Relaxed structures from a DFT study of interstitial Se inside the layer in free-standing monolayer WSe2 (2H) under 2% biaxial compression

They can include metastable forms and reference structures, such as a clean host or a free molecule. Learned potentials proposed many of the starting structures, and made any amorphous part.

A slab (Se73W36, charge +2), relaxed in r2SCAN+rVV10:
109
Lattice="19.3992 0 0 -9.6996 16.8002 0 0 0 19" pbc="T T F"
Se -7.761 15.681 7.432
Se -1.632 4.879 7.705
Se 4.657 15.773 7.704
Se 6.475 1.871 7.796
Se 9.7 1.874 7.809
Se 12.942 1.86 7.812
Se 0.011 2.071 7.789
Se 4.856 4.664 7.817
Se 8.088 4.667 7.809
Se 11.321 4.664 7.812
Se 14.559 4.661 7.812
Se 1.622 4.768 7.781
Se -3.254 7.52 7.804
Se 0.011 7.541 7.803
Se 3.247 7.486 7.807
Se 6.475 7.461 7.804
Se 9.701 7.461 7.809
Se 12.926 7.461 7.809
Se 4.84 10.244 7.807
Se -4.838 10.258 7.8
Se -1.616 10.281 7.802
Se 1.607 10.272 7.797
Se 8.087 10.262 7.816
Se 11.316 10.256 7.796
Se -6.398 12.996 7.809
Se -3.202 13.048 7.793
Se 3.174 13.019 7.803
Se 6.381 13.01 7.781
Se -0.013 13.058 7.802
Se -4.755 15.842 7.809
Se 7.911 15.754 7.788
Se -1.604 15.86 7.8
Se 1.559 15.858 7.804
Se 16.261 1.811 7.901
Se 3.206 1.856 7.858
Se 9.695 13.095 7.858
W 6.515 0.017 9.5
W 9.679 0.003 9.5
W 18.128 0.733 9.5
W 4.872 2.787 9.501
W 8.082 2.801 9.501
W 11.323 2.794 9.5
W 14.556 2.796 9.5
W 1.646 2.965 9.501
W -1.571 3.228 9.5
W 3.236 5.626 9.501
W 6.473 5.602 9.501
W 9.703 5.597 9.501
W 12.941 5.596 9.5
W -3.241 5.666 9.5
W -0.003 5.691 9.501
W -1.623 8.433 9.5
W 1.629 8.431 9.501
W 4.863 8.392 9.501
W 8.084 8.392 9.501
W 11.314 8.4 9.5
W 14.536 8.415 9.5
W 12.942 11.149 9.5
W -3.226 11.201 9.5
W -0.003 11.201 9.501
W 3.212 11.173 9.501
W 6.445 11.183 9.501
W 9.721 11.187 9.5
W 7.955 13.891 9.5
W -7.942 14.005 9.5
W -4.793 13.967 9.5
W -1.614 13.993 9.5
W 1.584 13.988 9.501
W 4.769 13.956 9.5
Se -8.849 16.308 9.5
W 6.118 16.545 9.5
W -6.401 16.675 9.5
W 3.172 16.773 9.5
Se 16.261 1.811 11.099
Se 3.206 1.855 11.143
Se 9.695 13.096 11.143
Se 6.475 1.871 11.205
Se 9.701 1.874 11.192
Se 12.943 1.861 11.189
Se 0.011 2.07 11.212
Se 4.856 4.664 11.185
Se 8.088 4.667 11.192
Se 11.321 4.664 11.189
Se 14.559 4.66 11.188
Se 1.622 4.768 11.22
Se -3.255 7.52 11.197
Se 0.011 7.541 11.198
Se 3.247 7.486 11.195
Se 6.476 7.461 11.198
Se 9.701 7.461 11.192
Se 12.926 7.461 11.192
Se 4.84 10.244 11.195
Se -4.838 10.259 11.201
Se -1.616 10.281 11.199
Se 1.607 10.272 11.204
Se 8.088 10.262 11.185
Se 11.316 10.256 11.205
Se -6.398 12.996 11.191
Se -3.202 13.048 11.208
Se 3.174 13.02 11.198
Se 6.381 13.011 11.22
Se -0.013 13.059 11.199
Se -4.755 15.842 11.191
Se 7.912 15.754 11.212
Se -1.604 15.86 11.201
Se 1.559 15.858 11.197
Se -1.632 4.879 11.296
Se 4.658 15.773 11.296
Se -7.761 15.68 11.568

A slab (Se73W36), relaxed in r2SCAN+rVV10:
109
Lattice="19.3992 0 0 -9.6996 16.8002 0 0 0 19" pbc="T T F"
Se -7.785 15.704 7.37
Se -1.626 4.886 7.71
Se 4.658 15.767 7.71
Se 3.227 1.844 7.844
Se 6.477 1.878 7.804
Se 9.707 1.87 7.809
Se 12.953 1.854 7.815
Se 0.02 2.073 7.796
Se 4.853 4.668 7.813
Se 8.091 4.667 7.81
Se 11.328 4.66 7.815
Se 14.571 4.657 7.814
Se 1.632 4.76 7.779
Se -3.25 7.527 7.805
Se 0.014 7.541 7.805
Se 3.245 7.488 7.807
Se 6.476 7.462 7.808
Se 9.704 7.46 7.81
Se 12.934 7.459 7.809
Se 4.838 10.247 7.806
Se -4.841 10.266 7.795
Se -1.62 10.287 7.803
Se 1.604 10.275 7.797
Se 8.084 10.264 7.812
Se 11.312 10.252 7.805
Se -6.418 13.008 7.816
Se 3.177 13.019 7.805
Se 6.396 13.008 7.78
Se -3.214 13.056 7.797
Se -0.018 13.061 7.802
Se 9.719 13.083 7.842
Se 7.919 15.748 7.797
Se -4.772 15.853 7.814
Se -1.611 15.861 7.796
Se 1.557 15.852 7.805
Se 16.27 1.808 7.904
W 6.518 0.014 9.5
W 18.146 0.726 9.499
W 4.873 2.801 9.5
W 8.094 2.803 9.5
W 11.331 2.788 9.5
W 14.572 2.788 9.5
W 1.66 2.956 9.5
W -1.564 3.219 9.499
W 3.236 5.633 9.5
W 6.474 5.6 9.5
W 9.707 5.596 9.5
W 12.951 5.594 9.5
W -3.231 5.676 9.5
W 0.004 5.694 9.5
W -4.86 8.424 9.5
W -1.62 8.44 9.5
W 1.63 8.436 9.5
W 4.86 8.395 9.5
W 8.087 8.395 9.5
W 11.32 8.389 9.5
W 12.947 11.149 9.5
W -3.232 11.203 9.5
W -0.007 11.205 9.5
W 3.21 11.171 9.5
W 6.44 11.182 9.499
W 9.71 11.18 9.5
W 7.975 13.885 9.5
W -7.968 14.017 9.5
W -4.806 13.975 9.5
W -1.618 13.998 9.5
W 1.581 13.984 9.5
W 4.773 13.951 9.499
Se -8.834 16.304 9.499
W 6.133 16.547 9.5
W -6.421 16.689 9.5
W -0.024 16.798 9.5
W 3.171 16.761 9.5
Se 16.271 1.807 11.095
Se 3.227 1.844 11.156
Se 6.477 1.878 11.195
Se 9.707 1.87 11.19
Se 12.953 1.854 11.184
Se 0.021 2.073 11.203
Se 4.853 4.668 11.187
Se 8.091 4.667 11.189
Se 11.328 4.66 11.184
Se 14.571 4.657 11.185
Se 1.632 4.76 11.221
Se -3.25 7.527 11.194
Se 0.014 7.541 11.194
Se 3.245 7.488 11.192
Se 6.476 7.462 11.192
Se 9.704 7.46 11.189
Se 12.934 7.459 11.19
Se 4.838 10.247 11.193
Se -4.841 10.266 11.205
Se -1.62 10.287 11.197
Se 1.604 10.275 11.202
Se 8.084 10.264 11.187
Se 11.312 10.252 11.195
Se -6.418 13.008 11.184
Se 3.177 13.019 11.194
Se 6.396 13.008 11.219
Se -3.214 13.056 11.202
Se -0.018 13.061 11.197
Se 9.719 13.083 11.158
Se 7.919 15.748 11.201
Se -4.772 15.853 11.186
Se -1.61 15.861 11.204
Se 1.557 15.852 11.194
Se -1.626 4.886 11.289
Se 4.658 15.767 11.289
Se -7.784 15.703 11.63

A slab (Se73W36, net moment 2 μB), relaxed in r2SCAN+rVV10:
109
Lattice="19.3992 0 0 -9.6996 16.8002 0 0 0 19" pbc="T T F"
Se -7.746 15.671 7.401
Se 1.626 4.783 7.747
Se -1.626 4.879 7.712
Se 6.369 12.998 7.747
Se 4.66 15.767 7.712
Se 6.47 1.876 7.803
Se 9.703 1.872 7.811
Se 12.95 1.854 7.817
Se 0.026 2.071 7.803
Se 4.846 4.669 7.814
Se 8.085 4.667 7.814
Se 11.324 4.661 7.816
Se 14.568 4.657 7.817
Se -3.251 7.521 7.804
Se 0.011 7.542 7.808
Se 3.243 7.489 7.809
Se 6.472 7.462 7.808
Se 9.699 7.463 7.814
Se 12.929 7.459 7.812
Se 4.834 10.245 7.809
Se -4.838 10.255 7.8
Se -1.617 10.282 7.803
Se 1.603 10.274 7.797
Se 8.078 10.267 7.814
Se 11.308 10.257 7.803
Se -6.395 12.991 7.81
Se -3.201 13.047 7.797
Se 3.173 13.018 7.808
Se -0.014 13.058 7.803
Se 7.918 15.741 7.803
Se -4.75 15.841 7.81
Se -1.601 15.86 7.8
Se 1.56 15.853 7.804
Se 3.208 1.837 7.869
Se 16.272 1.805 7.907
Se 9.712 13.102 7.869
W 6.521 0.012 9.501
W 9.682 0 9.501
W 18.151 0.719 9.501
W 4.868 2.801 9.501
W 8.085 2.8 9.501
W 11.327 2.791 9.501
W 14.568 2.788 9.501
W 1.651 3.027 9.501
W -1.561 3.216 9.501
W 3.222 5.631 9.501
W 6.466 5.602 9.501
W 9.704 5.596 9.501
W 12.945 5.593 9.501
W -3.232 5.673 9.501
W 0.009 5.691 9.501
W -4.859 8.413 9.501
W -1.624 8.437 9.502
W 1.628 8.437 9.502
W 4.857 8.395 9.501
W 8.08 8.398 9.501
W 11.316 8.396 9.501
W 12.948 11.145 9.501
W -3.226 11.197 9.501
W -0.005 11.202 9.502
W 3.206 11.17 9.502
W 6.433 11.193 9.501
W 9.707 11.182 9.501
W 4.774 13.945 9.501
W 7.902 13.855 9.501
W -7.926 14.007 9.5
W -4.789 13.964 9.501
W -1.611 13.994 9.501
W 1.58 13.986 9.502
Se -8.833 16.299 9.5
W 6.133 16.542 9.501
W -6.394 16.659 9.5
W 3.169 16.761 9.501
Se 3.208 1.836 11.133
Se 16.272 1.805 11.095
Se 9.712 13.102 11.133
Se 6.469 1.876 11.199
Se 9.703 1.872 11.191
Se 12.95 1.854 11.185
Se 0.026 2.07 11.199
Se 4.846 4.669 11.188
Se 8.085 4.667 11.189
Se 11.324 4.661 11.187
Se 14.568 4.657 11.185
Se -3.251 7.521 11.199
Se 0.011 7.541 11.195
Se 3.243 7.489 11.194
Se 6.472 7.462 11.194
Se 9.699 7.463 11.189
Se 12.929 7.459 11.191
Se 4.835 10.245 11.194
Se -4.838 10.255 11.202
Se -1.617 10.282 11.2
Se 1.603 10.273 11.206
Se 8.079 10.267 11.188
Se 11.308 10.258 11.199
Se -6.395 12.992 11.191
Se -3.201 13.047 11.206
Se 3.173 13.019 11.195
Se -0.014 13.058 11.2
Se 7.919 15.741 11.199
Se -4.75 15.841 11.191
Se -1.602 15.861 11.202
Se 1.56 15.853 11.199
Se 1.627 4.783 11.255
Se -1.626 4.879 11.291
Se 6.37 12.998 11.255
Se 4.66 15.767 11.291
Se -7.747 15.672 11.599

A slab (Se73W36, net moment 2 μB), relaxed in r2SCAN+rVV10:
109
Lattice="19.3992 0 0 -9.6996 16.8002 0 0 0 19" pbc="T T F"
Se 0.429 1.787 7.312
Se 15.738 1.787 7.312
Se 8.083 15.672 7.528
Se -7.907 15.729 7.561
Se 4.674 15.728 7.561
Se 3.293 1.888 7.739
Se 12.874 1.887 7.739
Se -6.405 12.998 7.738
Se 3.172 12.998 7.738
Se 6.425 12.982 7.676
Se 9.742 12.982 7.676
Se -4.784 15.848 7.735
Se 1.551 15.848 7.735
Se 6.484 1.875 7.773
Se 9.683 1.875 7.773
Se 4.838 4.689 7.81
Se 8.083 4.675 7.804
Se 11.328 4.689 7.81
Se 3.216 7.471 7.836
Se 6.46 7.455 7.804
Se 9.707 7.455 7.804
Se 12.95 7.471 7.835
Se -4.822 10.245 7.814
Se 1.589 10.245 7.814
Se 4.827 10.224 7.777
Se 8.083 10.223 7.762
Se 11.34 10.224 7.777
Se -3.21 13.038 7.785
Se -0.022 13.038 7.785
Se -1.616 15.855 7.77
Se 1.566 4.757 7.868
Se 14.6 4.757 7.868
Se -3.218 7.473 7.914
Se -0.014 7.473 7.914
Se -1.616 10.245 7.85
Se -1.616 4.686 7.966
Se 17.783 1.385 8.636
W -9.456 16.701 9.199
W 6.223 16.701 9.199
W 8.083 13.924 9.308
W 1.627 2.809 9.422
W 14.539 2.809 9.422
W 6.458 11.182 9.431
W 9.709 11.182 9.431
W -8.052 13.97 9.364
W -4.834 13.993 9.443
W 1.601 13.993 9.443
W 4.819 13.97 9.364
W -6.448 16.76 9.377
W 3.215 16.76 9.376
W 6.48 0.001 9.456
W 9.686 0.001 9.456
W 4.874 2.797 9.468
W 8.083 2.798 9.48
W 11.293 2.796 9.468
W 3.239 5.614 9.527
W 6.467 5.598 9.498
W 9.699 5.598 9.498
W 12.928 5.614 9.527
W -4.866 8.433 9.547
W 1.633 8.433 9.547
W 4.853 8.394 9.502
W 8.083 8.389 9.482
W 11.313 8.394 9.501
W -6.458 11.183 9.471
W -3.233 11.21 9.515
W 0 11.21 9.515
W 3.225 11.183 9.471
W -1.616 14 9.475
W -1.616 8.436 9.595
W -3.214 5.66 9.661
W -0.019 5.66 9.661
W -1.615 3.309 9.978
Se 8.083 15.913 10.831
Se 0.081 1.778 11.098
Se 3.228 1.833 11.094
Se 12.938 1.833 11.094
Se 16.087 1.778 11.097
Se 8.083 10.285 11.136
Se -6.48 13.078 11.115
Se 3.247 13.078 11.115
Se 6.481 13.096 11.058
Se 9.685 13.096 11.058
Se -8.072 15.83 11.063
Se 4.84 15.83 11.063
Se -4.861 15.871 11.117
Se 1.628 15.871 11.117
Se 6.467 1.855 11.163
Se 9.699 1.855 11.163
Se 1.659 4.621 11.215
Se 4.863 4.645 11.187
Se 11.304 4.645 11.187
Se 14.508 4.621 11.215
Se 8.083 4.656 11.181
Se 3.259 7.477 11.221
Se 6.476 7.467 11.186
Se 9.69 7.467 11.186
Se 12.908 7.477 11.22
Se -4.869 10.314 11.21
Se -1.616 10.331 11.237
Se 1.637 10.314 11.21
Se 4.867 10.285 11.161
Se 11.3 10.285 11.161
Se -3.242 13.098 11.172
Se 0.009 13.098 11.172
Se -1.616 15.873 11.156
Se -3.28 7.571 11.288
Se 0.047 7.571 11.288
Se -1.617 5.024 11.688

A slab (Se73W36, charge +1, net moment 1 μB), relaxed in r2SCAN+rVV10:
109
Lattice="19.3992 0 0 -9.6996 16.8002 0 0 0 19" pbc="T T F"
Se -7.765 15.682 7.407
Se -1.629 4.883 7.708
Se 4.655 15.769 7.709
Se 6.475 1.874 7.801
Se 9.703 1.872 7.81
Se 12.946 1.857 7.814
Se 0.014 2.072 7.792
Se 4.853 4.665 7.815
Se 8.088 4.667 7.81
Se 11.323 4.662 7.814
Se 14.564 4.659 7.814
Se 1.626 4.765 7.779
Se -3.252 7.523 7.805
Se 0.012 7.542 7.804
Se 3.246 7.487 7.807
Se 6.476 7.461 7.806
Se 9.702 7.462 7.81
Se 12.929 7.461 7.81
Se 4.839 10.245 7.807
Se -4.838 10.26 7.799
Se -1.617 10.283 7.803
Se 1.605 10.273 7.798
Se 8.086 10.265 7.816
Se 11.314 10.256 7.801
Se -6.402 12.999 7.812
Se 3.174 13.018 7.804
Se 6.385 13.009 7.78
Se -3.205 13.05 7.795
Se -0.014 13.059 7.803
Se -4.759 15.845 7.812
Se 7.911 15.752 7.792
Se -1.606 15.86 7.799
Se 1.558 15.854 7.805
Se 3.214 1.846 7.852
Se 16.264 1.81 7.903
Se 9.707 13.095 7.853
W 6.517 0.013 9.5
W 9.678 0 9.501
W 18.136 0.729 9.5
W 4.87 2.792 9.5
W 8.087 2.802 9.5
W 11.326 2.792 9.5
W 14.562 2.792 9.5
W 1.651 2.962 9.5
W -1.566 3.222 9.5
W 3.236 5.63 9.5
W 6.473 5.601 9.501
W 9.704 5.597 9.501
W 12.945 5.595 9.5
W -3.237 5.671 9.5
W -0.001 5.695 9.5
W -4.861 8.418 9.5
W -1.621 8.436 9.501
W 1.63 8.433 9.501
W 4.861 8.393 9.501
W 8.085 8.394 9.501
W 11.316 8.396 9.501
W 12.947 11.149 9.501
W -3.228 11.2 9.501
W -0.005 11.203 9.501
W 3.211 11.172 9.501
W 6.441 11.183 9.501
W 9.716 11.187 9.501
W 7.959 13.89 9.5
W -7.946 14.01 9.5
W -4.795 13.969 9.501
W -1.614 13.995 9.501
W 1.583 13.985 9.501
W 4.767 13.953 9.5
Se -8.843 16.304 9.498
W 6.125 16.545 9.5
W -6.407 16.676 9.5
W 3.169 16.768 9.5
Se 3.213 1.846 11.148
Se 16.264 1.81 11.097
Se 9.707 13.095 11.148
Se 6.475 1.873 11.2
Se 9.703 1.872 11.191
Se 12.946 1.858 11.187
Se 0.014 2.071 11.208
Se 4.853 4.665 11.185
Se 8.088 4.667 11.191
Se 11.324 4.662 11.187
Se 14.564 4.659 11.187
Se 1.626 4.765 11.221
Se -3.252 7.523 11.196
Se 0.012 7.541 11.197
Se 3.246 7.487 11.194
Se 6.476 7.461 11.195
Se 9.702 7.462 11.191
Se 12.929 7.461 11.191
Se 4.839 10.245 11.194
Se -4.839 10.26 11.202
Se -1.617 10.283 11.199
Se 1.605 10.273 11.203
Se 8.086 10.265 11.186
Se 11.314 10.256 11.2
Se -6.402 12.999 11.189
Se 3.174 13.018 11.198
Se 6.386 13.01 11.221
Se -3.205 13.05 11.206
Se -0.014 13.059 11.199
Se -4.759 15.845 11.189
Se 7.911 15.752 11.208
Se -1.606 15.86 11.202
Se 1.558 15.855 11.196
Se -1.629 4.882 11.292
Se 4.656 15.77 11.292
Se -7.765 15.683 11.593

A slab (Se73W36, charge +2), relaxed in HSE06:
109
Lattice="19.3288 0 0 -9.6644 16.7392 0 0 0 19" pbc="T T F"
Se -7.725 15.619 7.451
Se -1.621 4.868 7.712
Se 4.638 15.709 7.712
Se 6.457 1.862 7.798
Se 9.669 1.865 7.812
Se 12.899 1.852 7.816
Se 0.015 2.069 7.798
Se 4.843 4.647 7.82
Se 8.063 4.649 7.811
Se 11.284 4.645 7.814
Se 14.511 4.642 7.816
Se 1.62 4.752 7.784
Se 6.455 7.432 7.806
Se 9.67 7.432 7.811
Se 12.884 7.433 7.812
Se -3.239 7.495 7.806
Se 0.014 7.517 7.804
Se 3.239 7.459 7.808
Se -4.817 10.221 7.803
Se -1.608 10.244 7.805
Se 1.604 10.234 7.8
Se 4.824 10.205 7.808
Se 8.061 10.222 7.82
Se 11.28 10.215 7.799
Se -6.371 12.948 7.813
Se -3.187 13 7.795
Se -0.011 13.01 7.805
Se 3.162 12.969 7.804
Se 6.359 12.96 7.784
Se 7.88 15.692 7.798
Se -4.735 15.782 7.813
Se -1.596 15.801 7.803
Se 1.554 15.797 7.806
Se 16.213 1.799 7.907
Se 3.2 1.852 7.858
Se 9.66 13.041 7.858
W 6.494 0.015 9.5
W 9.647 0 9.5
W 18.065 0.73 9.5
W 4.859 2.774 9.499
W 8.057 2.79 9.5
W 11.287 2.782 9.5
W 14.509 2.783 9.5
W 1.65 2.955 9.5
W -1.561 3.217 9.5
W -3.228 5.649 9.5
W 3.228 5.607 9.499
W 6.454 5.581 9.499
W 9.672 5.575 9.5
W 12.898 5.574 9.5
W 0.003 5.677 9.5
W -4.841 8.385 9.5
W -1.614 8.404 9.5
W 1.627 8.401 9.5
W 4.848 8.36 9.499
W 8.058 8.359 9.499
W 11.277 8.366 9.5
W 3.203 11.13 9.5
W 6.422 11.14 9.499
W 9.691 11.144 9.5
W 12.899 11.108 9.5
W -3.212 11.16 9.5
W -0.001 11.16 9.5
W 7.931 13.833 9.5
W -7.916 13.948 9.5
W -4.771 13.914 9.5
W -1.606 13.941 9.5
W 1.58 13.935 9.5
W 4.75 13.898 9.5
Se -8.811 16.247 9.5
W 6.098 16.482 9.5
W -6.373 16.62 9.5
W 3.159 16.71 9.5
Se 16.213 1.799 11.094
Se 3.2 1.852 11.141
Se 9.66 13.041 11.141
Se 6.457 1.862 11.201
Se 9.669 1.865 11.187
Se 12.899 1.852 11.184
Se 0.015 2.069 11.202
Se 4.843 4.647 11.179
Se 8.063 4.649 11.188
Se 11.283 4.645 11.185
Se 14.51 4.642 11.184
Se 1.62 4.753 11.215
Se 6.455 7.432 11.193
Se 9.669 7.432 11.188
Se 12.884 7.433 11.188
Se -3.239 7.495 11.194
Se 0.015 7.517 11.196
Se 3.239 7.459 11.19
Se -4.818 10.221 11.196
Se -1.608 10.244 11.195
Se 1.604 10.234 11.199
Se 4.824 10.205 11.19
Se 8.061 10.222 11.179
Se 11.28 10.216 11.201
Se -6.371 12.948 11.187
Se -3.187 13 11.204
Se -0.011 13.01 11.195
Se 3.162 12.968 11.195
Se 6.359 12.96 11.215
Se 7.88 15.692 11.202
Se -4.735 15.782 11.187
Se -1.596 15.801 11.196
Se 1.554 15.797 11.194
Se -1.621 4.869 11.288
Se 4.638 15.709 11.288
Se -7.725 15.619 11.549

A slab (Se73W36, charge +1, net moment 1 μB), relaxed in HSE06:
109
Lattice="19.3288 0 0 -9.6644 16.7392 0 0 0 19" pbc="T T F"
Se -7.724 15.618 7.429
Se -1.62 4.872 7.715
Se 4.635 15.706 7.715
Se 12.902 1.848 7.817
Se 6.456 1.864 7.804
Se 9.671 1.863 7.813
Se 0.015 2.07 7.801
Se 4.84 4.646 7.819
Se 8.063 4.648 7.813
Se 11.285 4.643 7.816
Se 14.514 4.641 7.817
Se 1.623 4.747 7.783
Se 6.455 7.432 7.809
Se 9.67 7.432 7.812
Se 12.886 7.432 7.813
Se -3.237 7.497 7.806
Se 0.016 7.516 7.805
Se 3.238 7.459 7.809
Se -4.817 10.221 7.801
Se -1.608 10.244 7.805
Se 1.602 10.234 7.8
Se 4.823 10.205 7.809
Se 8.06 10.225 7.819
Se 11.278 10.216 7.804
Se -6.372 12.95 7.815
Se -3.188 13 7.797
Se -0.012 13.009 7.805
Se 3.163 12.967 7.805
Se 6.364 12.959 7.784
Se 7.878 15.69 7.801
Se -4.737 15.782 7.815
Se -1.597 15.8 7.801
Se 1.553 15.793 7.806
Se 3.207 1.841 7.852
Se 16.213 1.798 7.908
Se 9.673 13.041 7.852
W 6.496 0.01 9.499
W 18.071 0.725 9.5
W 4.856 2.778 9.499
W 8.061 2.79 9.499
W 11.288 2.78 9.5
W 14.513 2.78 9.5
W 1.651 2.949 9.499
W -1.559 3.211 9.5
W 3.227 5.609 9.499
W 6.453 5.578 9.499
W 9.673 5.575 9.499
W 12.901 5.573 9.499
W -3.225 5.654 9.5
W 0.004 5.679 9.499
W -4.84 8.387 9.499
W -1.611 8.405 9.499
W 1.627 8.401 9.499
W 4.846 8.361 9.499
W 8.06 8.361 9.499
W 11.278 8.363 9.499
W 3.202 11.129 9.5
W 6.42 11.139 9.499
W 9.686 11.145 9.499
W 12.904 11.108 9.499
W -3.212 11.158 9.499
W -0.002 11.16 9.499
W 7.936 13.834 9.5
W -4.771 13.914 9.499
W -1.605 13.941 9.499
W 1.579 13.931 9.5
W 4.747 13.896 9.5
W -7.917 13.952 9.499
Se -8.806 16.243 9.499
W 6.104 16.483 9.5
W -6.377 16.619 9.499
W -0.019 16.736 9.5
W 3.155 16.705 9.5
Se 3.207 1.841 11.147
Se 16.213 1.798 11.091
Se 9.673 13.042 11.147
Se 12.902 1.848 11.182
Se 6.456 1.864 11.195
Se 9.671 1.863 11.186
Se 0.015 2.07 11.198
Se 4.839 4.646 11.18
Se 8.063 4.648 11.186
Se 11.285 4.643 11.183
Se 14.514 4.641 11.182
Se 1.624 4.747 11.215
Se 6.455 7.432 11.19
Se 9.67 7.432 11.186
Se 12.886 7.432 11.186
Se -3.237 7.497 11.193
Se 0.016 7.516 11.194
Se 3.238 7.459 11.19
Se -4.818 10.222 11.198
Se -1.608 10.244 11.194
Se 1.602 10.234 11.199
Se 4.823 10.205 11.19
Se 8.06 10.225 11.18
Se 11.278 10.216 11.195
Se -6.373 12.95 11.184
Se -3.188 13 11.202
Se -0.012 13.009 11.194
Se 3.163 12.967 11.194
Se 6.364 12.959 11.215
Se 7.879 15.69 11.199
Se -4.737 15.782 11.184
Se -1.597 15.8 11.198
Se 1.553 15.793 11.193
Se -1.62 4.872 11.284
Se 4.635 15.706 11.284
Se -7.723 15.618 11.571

A slab (Se73W36), relaxed in HSE06:
109
Lattice="19.3288 0 0 -9.6644 16.7392 0 0 0 19" pbc="T T F"
Se -7.741 15.633 7.398
Se -1.616 4.875 7.716
Se 4.636 15.703 7.716
Se 3.221 1.838 7.842
Se 12.908 1.845 7.818
Se 6.459 1.868 7.807
Se 9.675 1.861 7.812
Se 0.022 2.071 7.805
Se 4.84 4.649 7.817
Se 8.065 4.648 7.813
Se 11.29 4.642 7.817
Se 14.521 4.639 7.818
Se 1.63 4.741 7.784
Se 6.456 7.433 7.81
Se 9.672 7.431 7.813
Se 12.891 7.431 7.812
Se -3.235 7.501 7.807
Se 0.018 7.515 7.806
Se 3.237 7.46 7.809
Se -4.82 10.227 7.798
Se -1.61 10.248 7.805
Se 1.601 10.236 7.8
Se 4.823 10.207 7.809
Se 8.059 10.224 7.817
Se 11.276 10.213 7.808
Se -6.387 12.958 7.819
Se -3.196 13.005 7.799
Se -0.014 13.011 7.805
Se 3.166 12.967 7.806
Se 6.375 12.958 7.785
Se 9.684 13.031 7.841
Se 7.884 15.686 7.805
Se -4.75 15.791 7.818
Se -1.601 15.801 7.799
Se 1.552 15.791 7.807
Se 16.218 1.796 7.908
W 6.498 0.011 9.499
W 18.08 0.722 9.498
W 4.858 2.786 9.499
W 8.069 2.791 9.499
W 11.293 2.777 9.499
W 14.522 2.776 9.498
W 1.661 2.939 9.499
W -1.557 3.207 9.498
W 3.229 5.612 9.499
W 6.455 5.578 9.499
W 9.676 5.574 9.499
W 12.907 5.572 9.499
W -3.218 5.659 9.498
W 0.009 5.677 9.498
W -4.838 8.392 9.499
W -1.61 8.409 9.499
W 1.628 8.404 9.499
W 4.846 8.363 9.499
W 8.062 8.361 9.499
W 11.282 8.357 9.499
W 3.201 11.128 9.499
W 6.419 11.138 9.499
W 9.681 11.14 9.499
W 12.905 11.108 9.499
W -3.216 11.161 9.499
W -0.004 11.162 9.499
W 7.952 13.833 9.499
W -4.78 13.92 9.499
W -1.608 13.945 9.499
W 1.578 13.93 9.499
W 4.753 13.895 9.499
W -7.939 13.958 9.499
Se -8.801 16.243 9.499
W 6.11 16.485 9.498
W -6.391 16.634 9.5
W -0.022 16.734 9.499
W 3.156 16.698 9.499
Se 16.219 1.797 11.088
Se 3.221 1.838 11.156
Se 12.908 1.845 11.179
Se 6.459 1.868 11.19
Se 9.675 1.861 11.185
Se 0.022 2.07 11.192
Se 4.84 4.649 11.181
Se 8.066 4.648 11.185
Se 11.29 4.642 11.18
Se 14.521 4.639 11.179
Se 1.63 4.741 11.213
Se 6.456 7.433 11.187
Se 9.672 7.431 11.185
Se 12.891 7.431 11.185
Se -3.235 7.501 11.19
Se 0.018 7.515 11.191
Se 3.237 7.46 11.188
Se -4.82 10.227 11.199
Se -1.61 10.247 11.192
Se 1.601 10.236 11.198
Se 4.823 10.207 11.188
Se 8.059 10.224 11.181
Se 11.276 10.213 11.19
Se -6.386 12.958 11.179
Se -3.196 13.005 11.199
Se -0.014 13.011 11.193
Se 3.166 12.967 11.191
Se 6.375 12.958 11.213
Se 9.684 13.031 11.157
Se 7.885 15.687 11.192
Se -4.749 15.791 11.18
Se -1.601 15.801 11.199
Se 1.552 15.791 11.191
Se -1.616 4.875 11.281
Se 4.636 15.703 11.281
Se -7.739 15.632 11.602
